Relaxed structures from a DFT study of an N dangling bond (backed by two Si) near the interface of Si3N4 on the polar faces of Al0.25Ga0.75N

They can include metastable forms and reference structures, such as a clean host or a free molecule. Learned potentials proposed many of the starting structures, and made any amorphous part.

A reaction's end (Al20Ga55H23N146Si50), relaxed in HSE06:
294
Lattice="11.4786 0 0 -0.4415 11.4701 0 -0.3003 -0.2072 23.7841" pbc="T T T"
H 7.299 10.315 0.019
N 10.198 1.203 0.472
N 0.04 6.633 0.534
N 9.173 4.41 0.676
N 6.992 1.982 0.799
N 3.832 2.717 0.83
N 0.75 3.525 0.835
N 6.09 5.028 0.762
N 2.125 8.902 0.844
N 10.564 9.683 0.826
N 4.305 11.078 0.77
N 8.306 7.374 0.919
N 5.245 8.043 0.913
N 1.637 0.418 0.956
N 3.101 5.808 0.961
N 7.472 10.422 1.006
Ga 8.744 2.5 1.241
Ga 10.141 7.86 1.333
Al 9.253 10.971 1.318
Ga 6.539 0.275 1.42
Ga 3.364 0.895 1.434
Al 0.406 1.68 1.354
Ga 5.688 3.192 1.395
Ga 10.951 4.874 1.392
Ga 7.834 5.575 1.44
Ga 1.789 7.053 1.373
Al 0.84 10.191 1.421
Ga 2.579 4.096 1.455
Al 4.764 6.27 1.452
Ga 6.988 8.633 1.544
Ga 3.902 9.331 1.494
N 9.229 10.938 3.235
N 0.359 1.757 3.27
N 8.794 2.517 3.25
N 10.965 4.848 3.305
N 10.104 7.842 3.292
N 0.863 10.077 3.328
N 6.529 0.206 3.368
N 3.496 0.956 3.38
N 5.663 3.322 3.354
N 2.577 4.055 3.402
N 7.827 5.548 3.364
N 4.829 6.33 3.372
N 1.734 7.114 3.369
N 3.9 9.322 3.419
N 6.95 8.614 3.451
Ga 1.689 0.448 3.913
Ga 10.1 1.243 3.939
Ga 7 2.014 3.924
Ga 9.204 4.287 3.948
Al 3.043 5.83 3.916
Ga 10.549 9.648 3.929
Ga 3.905 2.756 3.985
Ga 0.804 3.522 3.961
Al 6.09 5.056 3.972
Ga -0.031 6.609 3.99
Ga 8.332 7.342 3.976
Al 5.218 8.079 4.013
Al 2.141 8.855 3.995
Ga 7.455 10.436 3.968
Ga 4.347 11.144 4.032
N 3.002 5.843 5.844
N 1.697 0.461 5.887
N 10.099 1.227 5.891
N 6.991 1.958 5.897
N 3.898 2.75 5.927
N 0.777 3.544 5.916
N 9.255 4.3 5.898
N 6.11 5.043 5.857
N -0.029 6.559 5.939
N 8.338 7.36 5.911
N 5.196 8.129 5.892
N 2.168 8.852 5.896
N 10.538 9.651 5.88
N 7.426 10.455 5.919
N 4.372 11.129 5.983
Al 6.551 0.213 6.529
Ga 8.764 2.498 6.509
Ga 5.672 3.258 6.529
Ga 2.573 4.051 6.517
Al 10.986 4.801 6.519
Ga 7.876 5.557 6.495
Ga 4.777 6.319 6.512
Al 1.726 7.094 6.486
Ga 10.116 7.874 6.53
Ga 6.979 8.644 6.503
Al 3.898 9.364 6.521
Ga 0.835 10.146 6.544
Ga 9.214 10.916 6.541
Ga 3.456 0.964 6.56
Ga 0.388 1.737 6.552
N 6.542 0.215 8.434
N 10.996 4.789 8.415
N 7.831 5.552 8.431
N 1.732 7.095 8.376
N 6.95 8.625 8.447
N 3.927 9.328 8.411
N 3.428 0.999 8.521
N 0.421 1.698 8.521
N 8.761 2.501 8.451
N 5.636 3.283 8.487
N 2.616 4.007 8.477
N 4.831 6.314 8.472
N 10.109 7.91 8.471
N 0.85 10.189 8.516
N 9.215 10.913 8.492
Ga 9.203 4.309 9.025
Al 6.111 5.032 9.049
Ga -0.034 6.604 9.018
Ga 8.318 7.358 9.014
Al 5.227 8.088 9.026
Ga 10.091 1.234 9.104
Ga 6.985 1.998 9.089
Al 3.902 2.756 9.098
Ga 0.848 3.513 9.122
Ga 3.026 5.814 9.085
Ga 2.158 8.856 9.106
Ga 7.43 10.407 9.084
Ga 4.315 11.133 9.062
Al 1.722 0.451 9.161
Ga 10.563 9.692 9.187
N 9.202 4.312 10.949
N 6.133 4.999 10.943
N -0.012 6.644 10.94
N 8.347 7.379 10.922
N 5.216 8.083 10.914
N 10.072 1.293 11.047
N 3.908 2.763 10.997
N 2.969 5.841 11.032
N 7.433 10.409 11.048
N 4.271 11.046 11.003
N 1.691 0.449 11.083
N 7.042 1.98 11.06
N 0.825 3.492 11.117
N 2.183 8.806 11.074
N 10.561 9.752 11.207
Ga 10.98 4.866 11.51
Ga 6.469 0.168 11.593
Al 0.358 1.705 11.638
Al 8.792 2.577 11.573
Ga 5.673 3.228 11.627
Ga 7.866 5.618 11.579
Ga 4.787 6.27 11.554
Ga 10.102 7.897 11.6
Ga 6.987 8.593 11.563
Al 3.931 9.264 11.598
Ga 3.478 0.964 11.7
Al 1.674 7.072 11.672
Ga 2.607 4.055 11.771
Ga 9.135 11.025 11.75
Ga 0.946 10.116 11.862
H 0.243 1.496 13.216
H 3.703 1.118 13.282
N 6.101 0.031 13.427
N 8.954 2.943 13.379
N 10.822 5.2 13.432
N 6.98 8.269 13.45
N 8.091 5.761 13.493
N 5.014 6.102 13.453
N 1.395 7.157 13.544
N 9.992 7.809 13.493
N 2.948 4.28 13.646
N 4.059 8.688 13.553
N 5.57 3.142 13.736
N 9.024 0.004 13.808
N 1.572 9.83 13.814
H 0.002 4.532 13.86
Si 9.185 4.566 13.907
H 4.265 9.62 13.944
H 6.538 3.402 13.951
Si 8.397 7.404 14.006
Si 5.489 7.612 14.041
Si -0.211 6.84 14.111
Si 4.539 4.656 14.208
H 0.477 2.626 14.297
Si 2.384 8.347 14.311
H 9.32 10.979 14.359
Si 5.616 1.358 14.459
Si 6.96 11.199 14.491
Si 8.853 1.726 14.563
N 0.576 3.374 14.992
Si 2.181 3.909 15.116
Si 0.896 10.597 15.112
N 7.272 1.396 15.152
N 1.526 0.796 15.382
N 10.672 10.645 15.534
N 9.299 4.346 15.565
N 3.362 2.738 15.7
N 8.459 7.856 15.713
N 4.66 0.474 15.766
N 10.111 1.839 15.765
N 5.687 7.653 15.754
N 6.586 10.183 15.787
N 4.641 4.846 15.941
N -0.392 6.797 15.865
Si 10.659 3.451 16.017
N 2.806 8.046 16.003
Si -0.096 0.801 16.137
Si 3.022 1.179 16.143
H 9.127 5.127 16.179
N 1.922 5.258 16.241
H 7.314 4.057 16.349
H 6.758 4.548 16.335
Si 7.031 8.593 16.291
Si 9.8 7.586 16.748
Si 4.368 7.93 16.744
Si 4.5 3.351 16.846
N 1.28 10.016 16.75
Si 5.265 10.87 16.775
H 6.373 2.058 16.941
Si 0.476 5.754 17.005
Si 3.403 5.406 17.057
Si -0.369 10.196 17.154
Si 2.507 9.159 17.447
N 4.239 9.577 17.375
N 11.078 4.207 17.471
N 5.637 2.348 17.589
H 6.785 6.117 17.747
N 2.582 1.36 17.788
N 10.291 8.916 17.792
N -0.148 0.312 17.862
N 9.397 6.432 17.942
N 6.833 0.128 18.034
N 4.034 6.709 17.952
N 7.078 8.777 18.007
N 3.463 4.016 18.061
H 2.018 0.626 18.186
N 0.597 6.75 18.439
H 8.731 2.145 18.547
Si 7.927 6.008 18.665
Si 7.359 10.369 18.732
Si 2.659 2.732 18.799
Si 10.058 3.894 18.901
Si 5.885 1.281 19.012
N 9.646 2.213 18.979
N 8.347 4.436 19.195
Si 10.563 6.518 19.228
N 2.105 8.848 19.186
Si 10.36 0.688 19.277
N 8.969 10.678 19.355
Si 10.101 9.302 19.49
Si 6.498 8.13 19.57
Si 4.264 6.283 19.67
N 4.969 -0.064 19.813
N 1.29 3.031 19.831
Si 1.597 7.268 19.787
N 10.924 4.983 19.931
N 3.806 2.299 19.98
N 5.415 4.91 20.023
N 2.555 5.864 20.128
N 7.497 6.871 20.116
N 4.89 7.929 20.117
N 6.389 2.488 20.222
N 9.893 7.779 20.171
N 6.634 9.759 20.171
Si 7.098 4.057 20.291
N 2.132 0.322 20.362
N -0.031 9.893 20.439
Si 1.714 10.065 20.424
Si 1.118 4.661 20.468
Si 4.887 3.372 20.61
Si 3.763 0.736 20.656
Si 4.778 9.743 20.653
Si 1.122 1.601 20.91
N 10.984 0.936 21.001
H -0.388 10.705 20.955
Si 8.691 7.383 21.327
H 0.144 8.224 21.35
N 0.691 7.365 21.4
N 3.135 9.89 21.52
Si 7.258 10.097 21.768
N 8.368 0.282 22.02
N 7.344 4.325 22.031
N 0.767 4.83 22.182
N 9.541 6.034 22.216
N 8.202 8.754 22.18
H 7.563 0.832 22.335
N 4.063 0.942 22.332
N 4.504 3.646 22.267
N 5.527 10.15 22.254
Si 9.807 1.256 22.377
N 1.663 2.299 22.397
N 10.105 3.036 22.383
H 5.461 6.14 22.391
Si -0.171 6.241 22.494
Si 8.954 4.407 22.686
Si 5.76 4.75 22.791
Si 4.048 10.829 22.804
Si 3.418 2.414 22.894
Si 0.364 3.351 22.896
H 1.893 8.683 23.608
H 10.214 9.459 23.589
H 7.952 7.33 23.694
H 4.975 7.888 23.678

A reaction's end (Al20Ga55H23N146Si50), relaxed in HSE06:
294
Lattice="11.4786 0 0 -0.4415 11.4701 0 -0.3003 -0.2072 23.7841" pbc="T T T"
H 7.3 10.315 0.019
N 10.199 1.202 0.472
N 0.041 6.633 0.533
N 9.174 4.41 0.675
N 6.993 1.982 0.798
N 3.833 2.716 0.83
N 0.751 3.524 0.835
N 6.09 5.028 0.761
N 2.125 8.902 0.843
N 10.565 9.683 0.826
N 4.306 11.077 0.769
N 8.307 7.374 0.918
N 5.246 8.043 0.913
N 1.637 0.417 0.955
N 3.101 5.808 0.96
N 7.473 10.422 1.006
Ga 8.744 2.5 1.241
Ga 10.142 7.86 1.332
Al 9.253 10.971 1.318
Ga 6.54 0.275 1.42
Ga 3.364 0.895 1.433
Al 0.407 1.68 1.354
Ga 5.688 3.192 1.394
Ga 10.952 4.874 1.392
Ga 7.834 5.575 1.439
Ga 1.789 7.053 1.372
Al 0.84 10.191 1.421
Ga 2.58 4.096 1.455
Al 4.765 6.269 1.451
Ga 6.989 8.633 1.543
Ga 3.902 9.331 1.494
N 8.794 2.517 3.25
N 9.23 10.938 3.234
N 0.36 1.757 3.27
N 10.966 4.848 3.305
N 10.104 7.842 3.292
N 0.864 10.077 3.328
N 6.529 0.205 3.368
N 3.496 0.956 3.38
N 5.664 3.322 3.353
N 2.577 4.055 3.401
N 7.828 5.548 3.363
N 4.829 6.33 3.372
N 1.735 7.114 3.369
N 3.9 9.322 3.418
N 6.951 8.614 3.451
Ga 1.689 0.448 3.913
Ga 10.1 1.243 3.939
Ga 7 2.014 3.924
Ga 9.205 4.287 3.947
Al 3.044 5.83 3.916
Ga 10.549 9.648 3.929
Ga 3.906 2.756 3.985
Ga 0.805 3.522 3.961
Al 6.091 5.056 3.972
Ga -0.031 6.609 3.989
Ga 8.333 7.342 3.975
Al 5.218 8.079 4.012
Al 2.142 8.855 3.995
Ga 7.456 10.436 3.967
Ga 4.348 11.144 4.032
N 3.003 5.843 5.844
N 1.698 0.461 5.887
N 10.1 1.227 5.891
N 6.991 1.958 5.897
N 3.899 2.75 5.926
N 0.778 3.544 5.916
N 9.255 4.3 5.897
N 6.111 5.043 5.857
N -0.028 6.559 5.939
N 8.338 7.36 5.911
N 5.196 8.129 5.891
N 2.168 8.852 5.896
N 10.539 9.651 5.879
N 7.426 10.455 5.919
N 4.372 11.129 5.982
Al 6.552 0.213 6.529
Ga 8.765 2.498 6.509
Ga 5.672 3.258 6.529
Ga 2.573 4.051 6.516
Al 10.986 4.801 6.519
Ga 7.877 5.557 6.495
Ga 4.777 6.319 6.512
Al 1.726 7.094 6.486
Ga 10.116 7.874 6.53
Ga 6.979 8.644 6.502
Al 3.899 9.364 6.52
Ga 0.835 10.146 6.543
Ga 9.214 10.916 6.54
Ga 3.457 0.964 6.559
Ga 0.389 1.737 6.551
N 6.542 0.216 8.433
N 10.996 4.79 8.415
N 7.832 5.552 8.43
N 1.732 7.095 8.376
N 6.95 8.625 8.446
N 3.927 9.328 8.411
N 3.428 0.999 8.521
N 0.421 1.698 8.521
N 8.762 2.501 8.451
N 5.637 3.283 8.487
N 2.617 4.007 8.477
N 4.832 6.314 8.471
N 10.109 7.91 8.47
N 0.85 10.189 8.516
N 9.215 10.913 8.492
Ga 9.204 4.309 9.024
Al 6.111 5.032 9.048
Ga -0.033 6.604 9.018
Ga 8.318 7.358 9.013
Al 5.227 8.088 9.026
Ga 10.092 1.234 9.103
Ga 6.985 1.998 9.089
Al 3.903 2.757 9.098
Ga 0.849 3.513 9.121
Ga 3.026 5.814 9.085
Ga 2.159 8.856 9.105
Ga 7.431 10.408 9.083
Ga 4.316 11.133 9.062
Al 1.722 0.451 9.161
Ga 10.564 9.692 9.187
N 9.203 4.312 10.949
N 6.133 4.999 10.942
N -0.011 6.644 10.94
N 8.347 7.379 10.921
N 5.216 8.083 10.914
N 10.072 1.293 11.046
N 3.909 2.763 10.997
N 2.97 5.841 11.032
N 7.434 10.409 11.047
N 4.271 11.046 11.002
N 1.692 0.449 11.082
N 7.043 1.981 11.06
N 0.826 3.492 11.116
N 2.183 8.806 11.074
N 10.561 9.753 11.206
Ga 10.981 4.866 11.509
Ga 6.47 0.168 11.592
Al 0.359 1.705 11.638
Al 8.792 2.577 11.572
Ga 5.673 3.228 11.627
Ga 7.867 5.618 11.579
Ga 4.788 6.27 11.554
Ga 10.103 7.897 11.6
Ga 6.988 8.593 11.563
Al 3.932 9.264 11.598
Ga 3.479 0.964 11.7
Al 1.674 7.072 11.671
Ga 9.136 11.025 11.75
Ga 2.608 4.055 11.77
Ga 0.947 10.116 11.862
H 0.243 1.496 13.216
H 3.704 1.118 13.281
N 6.102 0.031 13.426
N 8.955 2.943 13.378
N 10.823 5.2 13.432
N 6.981 8.269 13.449
N 8.092 5.761 13.492
N 5.015 6.102 13.452
N 1.395 7.157 13.544
N 9.992 7.809 13.492
N 2.948 4.28 13.646
N 4.06 8.688 13.553
N 5.571 3.143 13.736
N 9.025 0.003 13.807
N 1.573 9.83 13.813
H 0.003 4.532 13.86
Si 9.186 4.566 13.906
H 4.266 9.62 13.944
H 6.539 3.402 13.951
Si 8.397 7.404 14.005
Si 5.489 7.612 14.041
Si -0.21 6.84 14.111
Si 4.539 4.656 14.207
H 0.478 2.625 14.296
Si 2.385 8.347 14.31
H 9.321 10.979 14.358
Si 5.617 1.358 14.458
Si 6.96 11.199 14.491
Si 8.854 1.726 14.562
N 0.577 3.374 14.991
Si 2.182 3.909 15.115
Si 0.897 10.596 15.111
N 7.273 1.395 15.151
N 1.527 0.796 15.382
N 10.673 10.645 15.534
N 9.3 4.346 15.565
N 3.363 2.738 15.7
N 8.46 7.856 15.712
N 4.661 0.474 15.765
N 10.112 1.838 15.764
N 5.688 7.653 15.754
N 6.586 10.183 15.787
N 4.641 4.846 15.94
N -0.391 6.797 15.864
Si 10.659 3.45 16.017
N 2.807 8.046 16.002
Si -0.095 0.801 16.137
Si 3.023 1.179 16.143
H 9.126 5.125 16.178
N 1.922 5.258 16.241
H 7.313 4.056 16.344
H 6.757 4.548 16.329
Si 7.032 8.593 16.29
Si 9.8 7.586 16.747
Si 4.369 7.93 16.744
N 1.28 10.015 16.75
Si 4.501 3.351 16.845
Si 5.266 10.869 16.775
H 6.375 2.06 16.941
Si 0.477 5.754 17.004
Si 3.403 5.407 17.056
Si -0.368 10.196 17.154
Si 2.508 9.159 17.447
N 4.239 9.577 17.374
N 11.078 4.207 17.471
N 5.639 2.349 17.589
H 6.786 6.118 17.746
N 2.583 1.36 17.787
N 10.292 8.916 17.792
N -0.147 0.312 17.862
N 9.397 6.432 17.941
N 6.833 0.128 18.033
N 4.034 6.709 17.951
N 7.079 8.776 18.006
N 3.464 4.016 18.06
H 2.02 0.625 18.186
N 0.598 6.75 18.439
H 8.73 2.145 18.547
Si 7.928 6.008 18.664
Si 7.36 10.368 18.731
Si 2.66 2.732 18.799
Si 10.058 3.894 18.9
Si 5.886 1.281 19.012
N 9.647 2.213 18.978
N 8.347 4.436 19.194
Si 10.564 6.518 19.228
N 2.106 8.847 19.185
Si 10.361 0.688 19.276
N 8.97 10.678 19.354
Si 10.101 9.302 19.489
Si 6.499 8.129 19.569
Si 4.265 6.283 19.669
N 4.97 -0.064 19.813
N 1.291 3.031 19.83
Si 1.597 7.268 19.787
N 10.924 4.982 19.931
N 3.807 2.299 19.979
N 5.416 4.91 20.023
N 2.556 5.864 20.127
N 7.497 6.871 20.116
N 4.891 7.929 20.117
N 6.39 2.488 20.221
N 9.893 7.779 20.171
N 6.634 9.759 20.171
Si 7.099 4.057 20.291
N 2.132 0.321 20.361
N -0.031 9.893 20.438
Si 1.714 10.065 20.424
Si 1.118 4.661 20.468
Si 4.888 3.372 20.61
Si 3.764 0.736 20.655
Si 4.779 9.743 20.652
Si 1.122 1.601 20.91
N 10.984 0.936 21
H -0.388 10.705 20.955
Si 8.692 7.383 21.326
H 0.145 8.224 21.349
N 0.691 7.365 21.399
N 3.136 9.889 21.52
Si 7.259 10.097 21.767
N 8.369 0.282 22.02
N 7.345 4.325 22.03
N 0.768 4.83 22.181
N 9.542 6.034 22.215
N 8.203 8.754 22.179
H 7.563 0.832 22.334
N 4.063 0.942 22.332
N 4.505 3.645 22.266
N 5.528 10.15 22.254
Si 9.808 1.256 22.377
N 1.664 2.298 22.396
N 10.105 3.036 22.382
H 5.461 6.139 22.39
Si -0.17 6.241 22.494
Si 8.955 4.407 22.686
Si 5.761 4.75 22.79
Si 4.049 10.829 22.804
Si 3.418 2.414 22.894
Si 0.365 3.351 22.895
H 1.894 8.683 23.608
H 10.215 9.459 23.588
H 7.953 7.33 23.694
H 4.976 7.888 23.678
